Relaxed structures: F-43m GaAs(111)B on Pnma SnSe(100)

8 cells of GaAs(111)B on 6 of SnSe(100), with [10-1] along [010]; the film is strained by +2.9% and −0.1% in the plane and −0.5% along its normal. The learned potential PET-MAD placed the film on the substrate, for up to three pairs of terminations. DFT then relaxed up to 6 Å on each side of the interface, with the rest of the substrate held and the rest of the film rigid, and the same atoms of each slab alone.

The interface (56 As, 56 Ga, 48 Se and 48 Sn atoms), relaxed in r2SCAN+rVV10:
208
Lattice="8.2244 0 0 0 13.8242 0 0 0 57.6" pbc="T T F"
Sn 3.068 4.126 7.179
Sn 7.18 4.126 7.179
Sn 3.068 8.734 7.179
Sn 7.18 8.734 7.179
Sn 3.068 13.342 7.179
Sn 7.18 13.342 7.179
Se 1.012 2.27 7.484
Se 5.124 2.27 7.484
Se 1.012 6.878 7.484
Se 5.124 6.878 7.484
Se 1.012 11.486 7.484
Se 5.124 11.486 7.484
Se 3.067 4.575 9.882
Se 7.179 4.575 9.882
Se 3.067 9.184 9.882
Se 7.179 9.184 9.882
Se 3.067 13.792 9.882
Se 7.179 13.792 9.882
Sn 1.01 1.81 10.184
Sn 5.122 1.81 10.184
Sn 1.01 6.418 10.184
Sn 5.122 6.418 10.184
Sn 1.01 11.026 10.184
Sn 5.122 11.026 10.184
Sn 3.084 2.869 12.943
Sn 7.196 2.869 12.943
Sn 3.084 7.477 12.943
Sn 7.196 7.477 12.943
Sn 3.084 12.085 12.943
Sn 7.196 12.085 12.943
Se 1.028 0.089 13.279
Se 5.14 0.089 13.279
Se 1.028 4.697 13.279
Se 5.14 4.697 13.279
Se 1.028 9.305 13.279
Se 5.14 9.305 13.279
Se 3.084 2.393 15.668
Se 7.196 2.393 15.668
Se 3.084 7.001 15.668
Se 7.196 7.001 15.668
Se 3.084 11.609 15.668
Se 7.196 11.609 15.668
Sn 1.028 0.565 16.004
Sn 5.14 0.565 16.004
Sn 1.028 5.173 16.004
Sn 5.14 5.173 16.004
Sn 1.028 9.781 16.004
Sn 5.14 9.781 16.004
Sn 3.084 4.043 18.686
Sn 7.196 4.043 18.686
Sn 3.084 8.651 18.686
Sn 7.196 8.651 18.686
Sn 3.084 13.259 18.686
Sn 7.196 13.259 18.686
Se 1.028 2.216 19.022
Se 5.14 2.216 19.022
Se 1.028 6.824 19.022
Se 5.14 6.824 19.022
Se 1.028 11.432 19.022
Se 5.14 11.432 19.022
Se 3.084 4.519 21.411
Se 7.196 4.519 21.411
Se 3.084 9.128 21.411
Se 7.196 9.128 21.411
Se 3.084 13.736 21.411
Se 7.196 13.736 21.411
Sn 1.028 1.739 21.747
Sn 5.14 1.739 21.747
Sn 1.028 6.347 21.747
Sn 5.14 6.347 21.747
Sn 1.028 10.955 21.747
Sn 5.14 10.955 21.747
Sn 7.211 7.672 24.228
Sn 3.086 7.752 24.162
Sn 7.21 12.349 24.344
Sn 7.211 2.901 24.429
Sn 3.102 12.267 24.504
Sn 3.109 2.479 24.638
Se 5.176 9.444 24.588
Se 1.017 9.451 24.608
Se 1.17 4.637 24.73
Se 5.052 4.624 24.846
Se 1.024 0.204 24.957
Se 5.155 0.206 25.021
Se 7.219 7.102 27.076
Se 3.156 7.562 27.142
Se 7.32 11.5 27.117
Se 7.165 3.059 27.311
Sn 0.698 5.063 27.258
Se 3.167 11.536 27.275
Sn 5.302 5.206 27.434
Se 3.043 2.128 27.475
Sn 5.213 9.594 27.669
Sn 1.1 9.579 27.782
Sn 4.308 13.735 28.443
Sn 0.689 1.399 28.453
Ga 2.869 5.776 28.679
Ga 7.042 13.235 28.665
As 7.175 5.882 30.507
As 5.156 2.45 30.564
As 5.136 9.43 30.604
As 1.043 9.427 30.651
As 0.974 2.53 30.842
As 3.148 12.969 30.812
As 3.067 5.929 31.016
As 7.178 12.877 31.03
Ga 0.862 7.086 31.527
Ga 5.27 7.111 31.494
Ga 3.115 10.53 31.508
Ga 7.185 10.458 31.545
Ga 3.188 3.504 31.562
Ga 7.057 3.68 31.567
Ga 1.059 0.225 31.673
Ga 5.131 0.328 31.752
As 3.079 3.601 34.023
As 7.192 3.611 34.024
As 1.016 7.077 34.003
As 5.143 7.077 33.985
As 3.083 10.546 33.992
As 7.195 10.524 34.014
As 1.038 0.156 34.09
As 5.141 0.168 34.139
Ga 3.083 1.292 34.826
Ga 7.195 1.292 34.826
Ga 1.027 4.748 34.826
Ga 5.139 4.748 34.826
Ga 3.083 8.204 34.826
Ga 7.195 8.204 34.826
Ga 1.027 11.66 34.826
Ga 5.139 11.66 34.826
As 3.083 1.307 37.276
As 7.195 1.307 37.276
As 1.027 4.763 37.276
As 5.139 4.763 37.276
As 3.083 8.219 37.276
As 7.195 8.219 37.276
As 1.027 11.675 37.276
As 5.139 11.675 37.276
Ga 1.027 2.444 38.072
Ga 5.139 2.444 38.072
Ga 3.083 5.9 38.072
Ga 7.195 5.9 38.072
Ga 1.027 9.356 38.072
Ga 5.139 9.356 38.072
Ga 3.083 12.812 38.072
Ga 7.195 12.812 38.072
As 1.027 2.459 40.522
As 5.139 2.459 40.522
As 3.083 5.915 40.522
As 7.195 5.915 40.522
As 1.027 9.371 40.522
As 5.139 9.371 40.522
As 3.083 12.827 40.522
As 7.195 12.827 40.522
Ga 1.027 0.14 41.318
Ga 5.139 0.14 41.318
Ga 3.083 3.596 41.318
Ga 7.195 3.596 41.318
Ga 1.027 7.052 41.318
Ga 5.139 7.052 41.318
Ga 3.083 10.508 41.318
Ga 7.195 10.508 41.318
As 1.027 0.155 43.767
As 5.139 0.155 43.767
As 3.083 3.611 43.767
As 7.195 3.611 43.767
As 1.027 7.067 43.767
As 5.139 7.067 43.767
As 3.083 10.524 43.767
As 7.195 10.524 43.767
Ga 3.083 1.292 44.564
Ga 7.195 1.292 44.564
Ga 1.027 4.748 44.564
Ga 5.139 4.748 44.564
Ga 3.083 8.204 44.564
Ga 7.195 8.204 44.564
Ga 1.027 11.66 44.564
Ga 5.139 11.66 44.564
As 3.087 1.272 47.004
As 7.192 1.273 47.004
As 1.026 4.742 47.006
As 5.138 4.725 47.01
As 3.08 8.185 47.004
As 7.199 8.184 47.004
As 1.026 11.637 47.01
As 5.138 11.654 47.006
Ga 1.027 2.412 47.773
Ga 3.08 5.867 47.848
Ga 7.195 5.866 47.846
Ga 5.139 9.324 47.773
Ga 3.083 12.778 47.846
Ga 7.192 12.779 47.848
Ga 5.138 2.396 47.851
Ga 1.026 9.308 47.851
As 5.134 2.082 50.331
As 1.022 2.394 50.272
As 2.868 5.986 50.337
As 7.394 5.981 50.335
As 1.022 8.994 50.331
As 5.134 9.306 50.272
As 3.282 12.893 50.335
As 6.98 12.898 50.337
Ga 3.247 3.606 50.412
Ga 7.021 3.602 50.414
Ga 5.132 6.811 50.405
Ga 2.909 10.514 50.414
Ga 7.359 10.518 50.412
Ga 1.02 13.723 50.405

The strained slab of F-43m GaAs(111)B alone (56 As and 56 Ga atoms), relaxed in r2SCAN+rVV10:
112
Lattice="8.2244 0 0 0 13.8242 0 0 0 34.56" pbc="T T F"
Ga 7.194 1.348 6.858
Ga 3.081 8.261 6.857
As 7.193 5.97 7.807
As 3.08 12.882 7.807
As 0.896 2.445 8.089
As 5.264 2.445 8.086
As 3.081 6.077 8.116
As 1.152 9.357 8.087
As 5.008 9.357 8.088
As 7.193 12.989 8.116
Ga 3.081 3.627 8.543
Ga 7.192 10.54 8.543
Ga 1.168 0.109 8.934
Ga 4.994 0.109 8.933
Ga 7.191 3.817 8.941
Ga 0.882 7.02 8.933
Ga 5.28 7.021 8.933
Ga 3.08 10.729 8.941
As 3.079 3.616 11.145
As 7.192 10.528 11.145
As 1.027 0.166 11.361
As 5.132 0.166 11.36
As 7.192 3.629 11.362
As 1.02 7.078 11.36
As 5.139 7.078 11.361
As 3.079 10.541 11.362
Ga 3.079 1.297 12.096
Ga 7.191 1.297 12.096
Ga 1.023 4.753 12.096
Ga 5.135 4.753 12.096
Ga 3.079 8.209 12.096
Ga 7.191 8.209 12.096
Ga 1.023 11.665 12.096
Ga 5.135 11.665 12.096
As 3.08 1.313 14.546
As 7.192 1.313 14.546
As 1.024 4.769 14.546
As 5.136 4.769 14.546
As 3.08 8.225 14.546
As 7.192 8.225 14.546
As 1.024 11.681 14.546
As 5.136 11.681 14.546
Ga 1.023 2.449 15.342
Ga 5.135 2.449 15.342
Ga 3.079 5.905 15.342
Ga 7.191 5.905 15.342
Ga 1.023 9.361 15.342
Ga 5.135 9.361 15.342
Ga 3.079 12.817 15.342
Ga 7.191 12.817 15.342
As 1.024 2.465 17.791
As 5.136 2.465 17.791
As 3.08 5.921 17.791
As 7.192 5.921 17.791
As 1.024 9.377 17.791
As 5.136 9.377 17.791
As 3.08 12.833 17.791
As 7.192 12.833 17.791
Ga 1.023 0.145 18.588
Ga 5.135 0.145 18.588
Ga 3.079 3.601 18.588
Ga 7.191 3.601 18.588
Ga 1.023 7.057 18.588
Ga 5.135 7.057 18.588
Ga 3.079 10.513 18.588
Ga 7.191 10.513 18.588
As 1.024 0.161 21.037
As 5.136 0.161 21.037
As 3.08 3.617 21.037
As 7.192 3.617 21.037
As 1.024 7.073 21.037
As 5.136 7.073 21.037
As 3.08 10.529 21.037
As 7.192 10.529 21.037
Ga 3.079 1.297 21.834
Ga 7.191 1.297 21.834
Ga 1.023 4.753 21.834
Ga 5.135 4.753 21.834
Ga 3.079 8.209 21.834
Ga 7.191 8.209 21.834
Ga 1.023 11.665 21.834
Ga 5.135 11.665 21.834
As 3.083 1.277 24.274
As 7.188 1.278 24.274
As 1.022 4.748 24.276
As 5.134 4.731 24.279
As 3.076 8.19 24.274
As 7.195 8.189 24.274
As 1.022 11.643 24.279
As 5.135 11.66 24.276
Ga 1.023 2.418 25.043
Ga 5.135 9.33 25.043
Ga 5.135 2.401 25.121
Ga 3.076 5.873 25.118
Ga 7.191 5.872 25.116
Ga 1.022 9.313 25.121
Ga 3.079 12.784 25.116
Ga 7.188 12.785 25.118
As 1.018 2.4 27.542
As 5.13 9.312 27.542
As 5.13 2.087 27.601
As 2.864 5.991 27.607
As 7.391 5.986 27.605
As 1.018 8.999 27.601
As 3.279 12.898 27.605
As 6.976 12.903 27.607
Ga 3.243 3.612 27.682
Ga 7.018 3.607 27.684
Ga 5.129 6.816 27.675
Ga 2.906 10.52 27.684
Ga 7.355 10.524 27.682
Ga 1.016 13.728 27.675

The interface (56 As, 56 Ga, 48 Se and 48 Sn atoms), relaxed in r2SCAN+rVV10:
208
Lattice="8.2244 0 0 0 13.8242 0 0 0 60.48" pbc="T T F"
Sn 3.068 4.126 7.428
Sn 7.18 4.126 7.428
Sn 3.068 8.734 7.428
Sn 7.18 8.734 7.428
Sn 3.068 13.342 7.428
Sn 7.18 13.342 7.428
Se 1.012 2.27 7.733
Se 5.124 2.27 7.733
Se 1.012 6.878 7.733
Se 5.124 6.878 7.733
Se 1.012 11.486 7.733
Se 5.124 11.486 7.733
Se 3.067 4.575 10.13
Se 7.179 4.575 10.13
Se 3.067 9.184 10.13
Se 7.179 9.184 10.13
Se 3.067 13.792 10.13
Se 7.179 13.792 10.13
Sn 1.01 1.81 10.432
Sn 5.122 1.81 10.432
Sn 1.01 6.418 10.432
Sn 5.122 6.418 10.432
Sn 1.01 11.026 10.432
Sn 5.122 11.026 10.432
Sn 3.084 2.869 13.192
Sn 7.196 2.869 13.192
Sn 3.084 7.477 13.192
Sn 7.196 7.477 13.192
Sn 3.084 12.085 13.192
Sn 7.196 12.085 13.192
Se 1.028 0.089 13.527
Se 5.14 0.089 13.527
Se 1.028 4.697 13.527
Se 5.14 4.697 13.527
Se 1.028 9.305 13.527
Se 5.14 9.305 13.527
Se 3.084 2.393 15.917
Se 7.196 2.393 15.917
Se 3.084 7.001 15.917
Se 7.196 7.001 15.917
Se 3.084 11.609 15.917
Se 7.196 11.609 15.917
Sn 1.028 0.565 16.252
Sn 5.14 0.565 16.252
Sn 1.028 5.173 16.252
Sn 5.14 5.173 16.252
Sn 1.028 9.781 16.252
Sn 5.14 9.781 16.252
Sn 3.084 4.043 18.935
Sn 7.196 4.043 18.935
Sn 3.084 8.651 18.935
Sn 7.196 8.651 18.935
Sn 3.084 13.259 18.935
Sn 7.196 13.259 18.935
Se 1.028 2.216 19.27
Se 5.14 2.216 19.27
Se 1.028 6.824 19.27
Se 5.14 6.824 19.27
Se 1.028 11.432 19.27
Se 5.14 11.432 19.27
Se 3.084 4.519 21.66
Se 7.196 4.519 21.66
Se 3.084 9.128 21.66
Se 7.196 9.128 21.66
Se 3.084 13.736 21.66
Se 7.196 13.736 21.66
Sn 1.028 1.739 21.995
Sn 5.14 1.739 21.995
Sn 1.028 6.347 21.995
Sn 5.14 6.347 21.995
Sn 1.028 10.955 21.995
Sn 5.14 10.955 21.995
Sn 3.095 7.479 24.611
Sn 7.208 7.474 24.718
Sn 7.21 2.831 24.791
Sn 3.099 2.858 24.783
Sn 7.21 12.055 24.848
Se 1.039 9.319 24.92
Se 5.153 9.318 24.919
Sn 3.098 12.028 24.888
Se 1.033 4.698 25.101
Se 5.162 4.699 25.098
Se 1.046 0.064 25.167
Se 5.15 0.064 25.171
Se 3.098 7.126 27.335
Se 7.216 2.436 27.513
Se 3.104 2.493 27.503
Se 7.211 7.113 27.49
Se 3.1 11.521 27.625
Se 7.211 11.508 27.568
Sn 5.147 9.649 27.697
Sn 1.054 9.65 27.696
Sn 1.069 5.233 27.785
Sn 5.127 5.231 27.783
Sn 1.059 0.629 27.876
Sn 5.149 0.629 27.879
As 1.13 2.682 30.749
As 5.126 2.683 30.748
As 3.131 5.982 30.712
As 7.241 13 30.742
As 1.008 9.59 30.789
As 5.253 9.59 30.79
Ga 7.24 3.299 31.805
Ga 3.128 3.765 31.81
Ga 1.575 7.468 31.809
Ga 4.685 7.468 31.81
Ga 3.13 10.122 31.83
Ga 7.242 10.76 31.795
Ga 0.593 0.612 31.87
Ga 5.664 0.612 31.868
As 1.1 0.324 34.237
As 5.16 0.324 34.235
As 3.13 3.794 34.243
As 7.242 3.829 34.204
As 1.064 7.24 34.196
As 5.197 7.241 34.197
As 3.131 10.734 34.197
As 7.242 10.699 34.231
Ga 3.13 1.496 35.021
Ga 7.242 1.48 35.007
Ga 1.092 4.921 35.01
Ga 5.168 4.921 35.009
Ga 3.13 8.387 35.005
Ga 7.243 8.386 35.001
Ga 1.056 11.823 35.011
Ga 5.204 11.824 35.012
As 3.13 1.458 37.463
As 7.242 1.458 37.463
As 1.073 4.914 37.463
As 5.186 4.914 37.463
As 3.13 8.37 37.463
As 7.242 8.37 37.463
As 1.073 11.826 37.463
As 5.186 11.826 37.463
Ga 1.073 2.595 38.26
Ga 5.185 2.595 38.26
Ga 3.129 6.051 38.26
Ga 7.242 6.051 38.26
Ga 1.073 9.507 38.26
Ga 5.185 9.507 38.26
Ga 3.129 12.963 38.26
Ga 7.242 12.963 38.26
As 1.073 2.61 40.709
As 5.186 2.61 40.709
As 3.13 6.066 40.709
As 7.242 6.066 40.709
As 1.073 9.522 40.709
As 5.186 9.522 40.709
As 3.13 12.978 40.709
As 7.242 12.978 40.709
Ga 1.073 0.291 41.505
Ga 5.185 0.291 41.505
Ga 3.129 3.747 41.505
Ga 7.242 3.747 41.505
Ga 1.073 7.203 41.505
Ga 5.185 7.203 41.505
Ga 3.129 10.659 41.505
Ga 7.242 10.659 41.505
As 1.073 0.306 43.955
As 5.186 0.306 43.955
As 3.13 3.762 43.955
As 7.242 3.762 43.955
As 1.073 7.218 43.955
As 5.186 7.218 43.955
As 3.13 10.674 43.955
As 7.242 10.674 43.955
Ga 3.129 1.443 44.751
Ga 7.242 1.443 44.751
Ga 1.073 4.899 44.751
Ga 5.185 4.899 44.751
Ga 3.129 8.355 44.751
Ga 7.242 8.355 44.751
Ga 1.073 11.811 44.751
Ga 5.185 11.811 44.751
As 3.13 1.458 47.201
As 7.242 1.458 47.201
As 1.073 4.914 47.201
As 5.186 4.914 47.201
As 3.13 8.37 47.201
As 7.242 8.37 47.201
As 1.073 11.826 47.201
As 5.186 11.826 47.201
Ga 5.184 2.574 47.903
Ga 3.116 6.053 47.913
Ga 7.255 6.053 47.912
Ga 1.072 9.486 47.903
Ga 3.143 12.965 47.912
Ga 7.228 12.965 47.913
Ga 1.073 2.597 48.244
Ga 5.185 9.509 48.244
As 5.181 2.581 50.33
As 3.143 6.029 50.343
As 7.226 6.029 50.341
As 1.068 9.493 50.33
As 3.114 12.941 50.341
As 7.255 12.941 50.343
Ga 5.184 0.238 50.57
Ga 1.071 7.15 50.57
As 1.071 2.578 50.939
As 5.183 9.49 50.939
Ga 1.073 0.024 51.444
Ga 3.365 3.841 51.441
Ga 7 3.839 51.436
Ga 5.185 6.936 51.444
Ga 2.887 10.751 51.436
Ga 7.478 10.753 51.441
As 5.188 4.871 52.986
As 1.076 11.783 52.986

The strained slab of F-43m GaAs(111)B alone (56 As and 56 Ga atoms), relaxed in r2SCAN+rVV10:
112
Lattice="8.2244 0 0 0 13.8242 0 0 0 35.84" pbc="T T F"
As 1.133 2.7 6.845
As 5.135 2.7 6.846
As 3.134 6.042 6.833
As 1.023 9.612 6.845
As 5.245 9.612 6.845
As 7.246 12.954 6.833
Ga 0.59 0.607 7.904
Ga 5.678 0.607 7.904
Ga 7.246 3.278 7.899
Ga 3.134 3.796 7.9
Ga 1.566 7.519 7.903
Ga 4.702 7.519 7.904
Ga 3.134 10.19 7.899
Ga 7.246 10.708 7.899
As 1.108 0.315 10.284
As 5.158 0.315 10.283
As 3.133 3.791 10.329
As 7.246 3.836 10.288
As 1.046 7.227 10.283
As 5.22 7.227 10.284
As 3.133 10.748 10.288
As 7.245 10.703 10.329
Ga 3.133 1.485 11.087
Ga 7.245 1.472 11.067
Ga 1.098 4.912 11.091
Ga 5.168 4.912 11.09
Ga 3.133 8.384 11.067
Ga 7.245 8.398 11.087
Ga 1.056 11.824 11.09
Ga 5.21 11.825 11.091
As 3.132 1.454 13.537
As 7.244 1.454 13.537
As 1.076 4.91 13.537
As 5.188 4.91 13.537
As 3.132 8.366 13.537
As 7.244 8.366 13.537
As 1.076 11.822 13.537
As 5.188 11.822 13.537
Ga 1.076 2.591 14.334
Ga 5.188 2.591 14.334
Ga 3.132 6.047 14.334
Ga 7.244 6.047 14.334
Ga 1.076 9.503 14.334
Ga 5.188 9.503 14.334
Ga 3.132 12.959 14.334
Ga 7.244 12.959 14.334
As 1.076 2.606 16.783
As 5.188 2.606 16.783
As 3.132 6.062 16.783
As 7.244 6.062 16.783
As 1.076 9.518 16.783
As 5.188 9.518 16.783
As 3.132 12.974 16.783
As 7.244 12.974 16.783
Ga 1.076 0.287 17.579
Ga 5.188 0.287 17.579
Ga 3.132 3.743 17.579
Ga 7.244 3.743 17.579
Ga 1.076 7.199 17.579
Ga 5.188 7.199 17.579
Ga 3.132 10.655 17.579
Ga 7.244 10.655 17.579
As 1.076 0.302 20.029
As 5.188 0.302 20.029
As 3.132 3.758 20.029
As 7.244 3.758 20.029
As 1.076 7.214 20.029
As 5.188 7.214 20.029
As 3.132 10.67 20.029
As 7.244 10.67 20.029
Ga 3.132 1.439 20.825
Ga 7.244 1.439 20.825
Ga 1.076 4.895 20.825
Ga 5.188 4.895 20.825
Ga 3.132 8.351 20.825
Ga 7.244 8.351 20.825
Ga 1.076 11.807 20.825
Ga 5.188 11.807 20.825
As 3.132 1.454 23.275
As 7.244 1.454 23.275
As 1.076 4.91 23.275
As 5.188 4.91 23.275
As 3.132 8.366 23.275
As 7.244 8.366 23.275
As 1.076 11.822 23.275
As 5.188 11.822 23.275
Ga 5.187 2.57 23.977
Ga 3.118 6.049 23.987
Ga 7.257 6.049 23.986
Ga 1.075 9.482 23.977
Ga 3.145 12.961 23.986
Ga 7.231 12.961 23.987
Ga 1.076 2.593 24.318
Ga 5.188 9.505 24.318
As 5.183 2.577 26.404
As 3.146 6.025 26.417
As 7.229 6.025 26.415
As 1.071 9.489 26.404
As 3.116 12.937 26.415
As 7.258 12.937 26.417
Ga 5.186 0.234 26.644
Ga 1.074 7.146 26.644
As 1.073 2.574 27.013
As 5.185 9.486 27.013
Ga 1.075 0.02 27.518
Ga 3.368 3.837 27.515
Ga 7.002 3.835 27.51
Ga 5.187 6.932 27.518
Ga 2.89 10.747 27.51
Ga 7.48 10.749 27.515
As 5.191 4.867 29.059
As 1.078 11.779 29.059
